Relaxed crystal structures

In4As3P (P-43m), relaxed in r2SCAN+rVV10:
{"group": "P-43m", "cell": {"a": 6.033}, "sites": [["In", "4e", 0.246, 0.246, 0.246], ["As", "3c", 0, 0.5, 0.5], ["P", "1a", 0, 0, 0]]}

In2O(PO4) (P-1), relaxed in r2SCAN+rVV10:
{"group": "P-1", "cell": {"a": 5.235, "b": 6.346, "c": 6.784, "alpha": 107.54, "beta": 109.44, "gamma": 95.58}, "sites": [["In", "2i", 0.0669, 0.288, 0.0113], ["In", "2i", 0.3314, 0.8681, 0.7285], ["P", "2i", 0.3346, 0.3203, 0.6051], ["O", "2i", 0.1034, 0.3093, 0.3881], ["O", "2i", 0.2038, 0.174, 0.7086], ["O", "2i", 0.2565, 0.987, 0.0373], ["O", "2i", 0.4185, 0.7671, 0.4341], ["O", "2i", 0.443, 0.5639, 0.778]]}

In2SbP (I-42d), relaxed in r2SCAN+rVV10:
{"group": "I-42d", "cell": {"a": 6.211, "c": 12.327}, "sites": [["In", "8d", 0.2837, 0.25, 0.125], ["Sb", "4a", 0, 0, 0], ["P", "4b", 0, 0, 0.5]]}

CaIn2P2 (P63/mmc), relaxed in r2SCAN+rVV10:
{"group": "P6_3/mmc", "cell": {"a": 4.035, "c": 17.379}, "sites": [["Ca", "2a", 0, 0, 0], ["In", "4f", "1/3", "2/3", 0.17], ["P", "4f", "1/3", "2/3", 0.6022]]}

In5P3Te3 (Pmm2), relaxed in r2SCAN+rVV10:
{"group": "Pmm2", "cell": {"a": 4.251, "b": 12.819, "c": 6.041}, "sites": [["In", "1a", 0, 0, 0], ["In", "2g", 0, 0.3296, 0.0373], ["In", "2h", 0.5, 0.1564, 0.4989], ["P", "1c", 0.5, 0, 0.7596], ["P", "2g", 0, 0.1588, 0.258], ["Te", "1b", 0, 0.5, 0.312], ["Te", "2h", 0.5, 0.3464, 0.7315]]}

In5P3Te3 (Cm), relaxed in r2SCAN+rVV10:
{"group": "Cm", "cell": {"a": 7.359, "b": 12.841, "c": 7.343, "beta": 108.86}, "sites": [["In", "4b", 0, 0.3514, 0], ["In", "2a", 0.5191, 0, 0.536], ["In", "4b", -0.0218, 0.1778, 0.4858], ["Te", "2a", 0.1137, 0, 0.3396], ["P", "4b", 0.1122, 0.3388, 0.3717], ["P", "2a", 0.6644, 0, 0.8967], ["Te", "4b", 0.0916, 0.1521, 0.8871]]}

In5P3Te3 (P2221), relaxed in r2SCAN+rVV10:
{"group": "P222_1", "cell": {"a": 18.226, "b": 6.037, "c": 5.995}, "sites": [["In", "2a", 0.2632, 0, 0], ["In", "2a", 0.579, 0, 0], ["In", "2b", 0.0775, 0.5, 0], ["In", "2b", 0.4216, 0.5, 0], ["In", "2b", 0.7361, 0.5, 0], ["Te", "2c", 0, 0.1999, 0.25], ["Te", "4e", 0.1649, 0.7792, 0.2814], ["P", "4e", 0.3425, 0.2504, 0.2491], ["P", "2d", 0.5, 0.7505, 0.25]]}

In2AlP3 (I-4m2), relaxed in r2SCAN+rVV10:
{"group": "I-4m2", "cell": {"a": 4.06, "c": 17.206}, "sites": [["In", "4e", 0, 0, 0.3377], ["Al", "2a", 0, 0, 0], ["P", "2c", 0, 0.5, 0.25], ["P", "4f", 0, 0.5, 0.5736]]}

In2AlP3 (Imm2), relaxed in r2SCAN+rVV10:
{"group": "Imm2", "cell": {"a": 4.056, "b": 12.18, "c": 5.733}, "sites": [["Al", "2a", 0, 0, 0], ["In", "4d", 0, 0.3359, 0.0001], ["P", "2b", 0, 0.5, 0.2771], ["P", "4d", 0, 0.1586, 0.2354]]}
